Orthorhombic Mg2Y3Au3Zn from first principles

The starting structure is a guess, made by putting other elements into another crystal's structure, and relaxing or resizing it with learned potentials.

Structure relaxed by r2SCAN in our DFT code. Also run on that structure: the hybrid HSE06 (our DFT code). Relaxed separately: PBEsol (our DFT code) and the machine-learned potential PET-OMat-S.

Computing times, on virtual CPUs of a shared AMD EPYC server
Method | k-points | One run
r2SCAN (our DFT code) | 8×5×5 | 2.1 min on 1 CPU
r2SCAN (VASP) | 8×5×5 | not given
PBEsol (our DFT code) | 8×5×5 | 79 s on 1 CPU
r2SCAN+SOC (our DFT code) | 8×5×5 | 4.8 min on 2 CPUs
HSE06 (our DFT code) | 8×5×5 | 3.7 min on 8 CPUs
PET-OMat-S | n/a | under 1 s on 1 CPU
One run is the wall time to compute the 9-atom cell from scratch, at fixed geometry with those k-points, plus any analysis of its bands, orbitals and charges, which differs between methods.

HSE06 tends to make a metal's bands too wide and its moments too large, so a GGA is often nearer to measurement. The density of states is a broadened average over interpolated bands, and can be 20% or more from the value at the Fermi level itself.

Property | r2SCAN | HSE06 | PBEsol | PET-OMat-S
Formation energy (eV/atom) | −0.759 | n/a | −0.710 | −0.714
Volume per atom (Å³) | 21.89 | n/a | 21.33 | 22.32
Bulk modulus (GPa) | n/a | n/a | 83 | 70
Density of states at E_F (states/eV per atom) | 0.68 | 0.59 | 0.71 | n/a
Highest phonon at Γ (cm⁻¹) | n/a | n/a | 265 | 246

It has no band gap in r2SCAN. It has none in HSE06 either.

At 0 K, PBEsol finds no imaginary vibration at the zone centre.

data_Mg2Y3Au3Zn
_symmetry_space_group_name_H-M 'Amm2'
_symmetry_Int_Tables_number 38
_cell_length_a 4.007
_cell_length_b 13.096
_cell_length_c 7.508
_cell_angle_alpha 90
_cell_angle_beta 90
_cell_angle_gamma 90
loop_
_atom_site_label
_atom_site_fract_x
_atom_site_fract_y
_atom_site_fract_z
Mg1 0.5 0.379 0.1945
Zn1 0.5 0 0.319
Y1 0 0 0.9987
Y2 0 0.1989 0.3603
Au1 0 0 0.566
Au2 0.5 0.1691 0.0662